Relaxed surfaces of LuSc3S8Ag4 (P3m1)

Miller indices refer to the conventional cell with roughly a = 7.6 Å, c = 6.7 Å. A slab's termination, or an adsorbate's site, needn't be the most stable one. Unless it was free, the lattice is the bulk crystal's, which may come from another functional.

A (02-21) slab (16 Ag, 4 Lu, 32 S and 12 Sc atoms), relaxed in r2SCAN with the first 20 atoms held:
64
Lattice="7.6375 0 0 -3.8188 15.0086 0 0 0 27.1329" pbc="T T F"
S 0 0.215 12.548
S 3.819 0.193 12.473
S -1.96 7.757 12.47
S 1.96 7.757 12.47
Lu 0 6.047 12.891
Sc 3.819 6.051 12.885
Sc -1.915 13.551 12.895
Sc 1.915 13.551 12.895
S 1.943 4.211 13.239
S 5.695 4.211 13.239
S 0 11.741 13.187
S 3.819 11.748 13.233
Ag 3.819 2.365 13.539
Ag 0 2.432 13.557
Ag -1.898 9.928 13.576
Ag 1.898 9.928 13.576
S 3.819 6.24 15.442
S -1.96 13.804 15.439
S 1.96 13.804 15.439
S 0 6.261 15.517
S 5.699 1.521 9.191
S 2.001 1.58 9.202
S 3.76 9.052 9.209
S -0.025 9.058 9.346
Ag 1.79 10.83 9.638
Ag 4.054 3.377 9.712
Ag -0.73 3.482 9.979
Sc 1.9 7.506 10.028
Sc 5.69 7.549 10.027
Lu -3.786 14.997 10.009
Sc 0.002 14.982 10.042
S -0.033 5.786 10.15
S 3.81 5.757 10.226
S -1.859 13.219 10.249
S 1.89 13.212 10.217
Ag -0.864 10.941 10.742
Ag 1.796 2.712 11.32
Ag 3.961 10.193 11.34
Sc 5.727 4.562 15.894
Sc 1.901 4.568 15.998
Lu -0.007 12.082 15.953
Sc 3.83 12.08 15.979
S -0.002 2.735 16.104
S 3.817 2.691 16.102
S -1.966 10.224 16.119
S 1.956 10.184 16.135
Ag 1.963 0.665 17.006
Ag 5.638 0.68 16.993
Ag 3.598 8.071 17.045
Ag 0.277 8.006 17.154
S 1.868 4.749 18.438
S 5.755 4.757 18.442
S 0.018 12.178 18.522
S 3.816 12.206 18.482
Sc 0.027 2.96 18.582
Sc -1.855 10.436 18.6
Sc 1.868 10.428 18.622
Lu 3.789 2.942 18.659
Ag 5.674 7.169 18.902
Ag 3.776 14.607 18.914
S 1.83 1.358 19.377
S 5.801 1.399 19.362
S -0.005 8.875 19.399
S 3.847 8.931 19.351

A (11-20) slab (12 Ag, 3 Lu, 24 S and 9 Sc atoms), relaxed in r2SCAN with the first 24 atoms held:
48
Lattice="6.7363 0 0 0 13.2285 0 0 0 26.7197" pbc="T T F"
Ag 3.786 1.096 11.439
S 5.242 5.493 11.417
S 1.35 7.746 11.4
Sc 0.002 9.918 11.445
S 1.35 1.131 11.501
Sc 0.002 3.304 11.456
Ag 3.786 7.71 11.462
S 5.242 12.107 11.484
Sc 0.002 0.007 13.36
S 5.268 2.205 13.36
S 1.35 4.352 13.36
Ag 3.786 4.423 13.36
Lu 0 6.614 13.36
S 5.242 8.858 13.36
S 1.298 11.024 13.36
Ag 3.717 11.024 13.36
S 1.35 1.131 15.219
S 5.242 12.107 15.236
Ag 3.786 1.096 15.281
Sc 0.002 3.304 15.263
S 5.242 5.493 15.303
S 1.35 7.746 15.319
Ag 3.786 7.71 15.258
Sc 0.002 9.918 15.275
Sc 1.117 5.142 7.366
S 5.492 5.391 7.533
S 1.464 7.438 7.611
Ag 3.781 7.118 8.214
Ag 3.901 4.29 9.237
S 1.142 11.089 9.434
S 5.275 8.815 9.511
Ag 3.104 9.802 9.514
S 5.29 2.164 9.564
S 1.477 4.447 9.616
Sc 6.614 6.749 9.614
Lu 6.645 0.016 9.789
Lu 6.645 0.016 16.931
S 1.477 4.447 17.104
Sc 6.614 6.749 17.105
S 5.29 2.164 17.156
S 5.275 8.815 17.209
Ag 3.104 9.802 17.206
S 1.142 11.089 17.286
Ag 3.901 4.29 17.482
Ag 3.781 7.118 18.505
S 1.464 7.438 19.108
S 5.492 5.391 19.187
Sc 1.117 5.142 19.353

A (02-21) slab (16 Ag, 4 Lu, 32 S and 12 Sc atoms), relaxed in r2SCAN with the first 32 atoms held:
64
Lattice="7.6375 0 0 -3.8188 15.0086 0 0 0 25.2515" pbc="T T F"
S 3.819 0.193 10.592
S -1.96 7.757 10.589
S 1.96 7.757 10.589
S 0 0.215 10.667
Lu 0 6.047 11.009
Sc 3.819 6.051 11.004
Sc -1.915 13.551 11.013
Sc 1.915 13.551 11.013
S 0 11.741 11.306
S 1.943 4.211 11.358
S 5.695 4.211 11.358
S 3.819 11.748 11.352
Ag 0 2.432 11.676
Ag 3.819 2.365 11.658
Ag -1.898 9.928 11.694
Ag 1.898 9.928 11.694
S 3.819 6.24 13.56
S 0 6.261 13.635
S -1.96 13.804 13.557
S 1.96 13.804 13.557
Sc 1.903 4.589 13.982
Sc 5.734 4.589 13.982
Lu 0 12.094 13.978
Sc 3.819 12.098 13.973
S 0 2.786 14.321
S 3.819 2.78 14.275
S -1.943 10.258 14.326
S 1.943 10.258 14.326
Ag 3.819 8.412 14.626
Ag 0 8.479 14.645
Ag 1.921 0.966 14.663
Ag 5.716 0.966 14.663
S 1.977 1.549 7.441
S 5.661 1.549 7.441
S 3.819 9.016 7.44
S 0 9.009 7.495
Lu 0 0.052 8.102
Sc 3.819 0.065 8.116
Sc -1.922 7.574 8.113
Sc 1.922 7.574 8.113
Ag 1.876 3.872 8.155
Ag 5.761 3.872 8.155
Ag 0 11.327 8.207
Ag 3.819 11.339 8.186
S 0 5.685 8.346
S 3.819 5.676 8.445
S -1.893 13.145 8.443
S 1.893 13.145 8.443
S 1.859 4.774 16.633
S 5.779 4.774 16.633
S 3.819 12.229 16.625
Sc 0 2.988 16.742
Ag 1.911 7.229 16.735
Ag 5.726 7.229 16.735
S 0 12.23 16.708
Ag 3.819 14.672 16.732
Lu 3.819 3.009 16.794
Sc -1.917 10.492 16.757
Sc 1.917 10.492 16.757
Ag 0 14.695 16.752
S 1.871 1.328 17.391
S 5.767 1.328 17.391
S 0 8.879 17.376
S 3.819 8.871 17.39

A (01-11) slab (12 Ag, 3 Lu, 24 S and 9 Sc atoms), relaxed in r2SCAN with the first 16 atoms held:
48
Lattice="7.6375 0 0 -3.8188 9.4407 0 0 0 27.6666" pbc="T T F"
Ag -1.898 8.275 12.34
Ag 1.898 8.275 12.34
S 3.819 0.678 12.541
S 0 0.67 12.587
Sc 1.903 2.488 12.832
Sc 5.734 2.488 12.832
S 0 4.185 13.029
S 3.819 4.188 12.952
Ag 3.819 5.914 14.646
Ag 0 5.973 14.685
S -1.943 7.761 14.942
S 1.943 7.761 14.942
Sc 0 0.179 15.185
Lu 3.819 0.172 15.188
S 1.859 1.928 15.327
S 5.778 1.928 15.327
S 0 5.378 7.721
S 3.819 5.356 7.778
Ag 1.894 3.728 7.957
Ag 5.743 3.728 7.957
S 0 8.735 7.956
S 3.819 8.76 7.969
Sc -1.921 7.159 8.325
Sc 1.921 7.159 8.325
Ag 0 0.016 10.24
Ag 3.819 0.164 10.159
S 1.954 2.81 10.257
S 5.683 2.81 10.257
Lu 0 4.648 10.428
Sc 3.819 4.629 10.427
S -1.958 6.446 10.695
S 1.958 6.446 10.695
S 0 5.419 17.193
S 3.819 5.419 17.181
Ag 1.893 3.367 17.334
Ag 5.744 3.367 17.334
Sc -1.907 7.271 17.613
Sc 1.907 7.271 17.613
S 3.819 8.976 17.674
S 0 8.969 17.753
Ag 0 1.608 18.921
Ag 3.819 1.665 18.936
Sc 0 4.955 19.612
Lu 3.819 4.932 19.684
S 1.867 3.094 19.879
S 5.77 3.094 19.879
S -1.853 6.615 20.02
S 1.853 6.615 20.02

A (10-10) slab (8 Ag, 2 Lu, 16 S and 6 Sc atoms), relaxed in r2SCAN with the first 10 atoms held:
32
Lattice="6.7363 0 0 0 7.6375 0 0 0 27.399" pbc="T T F"
Sc 0.002 1.903 12.045
Sc 0.002 5.734 12.045
S 1.35 0 13.093
Ag 3.786 0 13.165
S 1.298 3.819 13.151
Ag 3.717 3.819 13.151
S 5.242 1.943 14.234
S 5.242 5.695 14.234
Lu 0 0 15.356
Sc 0.002 3.819 15.363
S 5.387 1.832 7.566
S 5.387 5.805 7.566
Lu 6.421 3.819 8.846
Sc 6.399 0 8.89
Ag 3.535 1.755 9.078
Ag 3.535 5.883 9.078
S 1.288 1.873 9.894
S 1.288 5.764 9.894
S 5.221 0 11.099
S 5.218 3.819 11.114
Ag 3.898 1.821 16.381
Ag 3.898 5.816 16.381
S 1.442 1.958 16.48
S 1.442 5.679 16.48
S 5.426 3.819 17.74
S 5.407 0 17.796
Ag 3.182 3.819 18.576
Ag 3.177 0 18.656
Sc 0.327 1.93 18.685
Sc 0.327 5.707 18.685
S 1.224 0 19.994
S 1.271 3.819 20.001
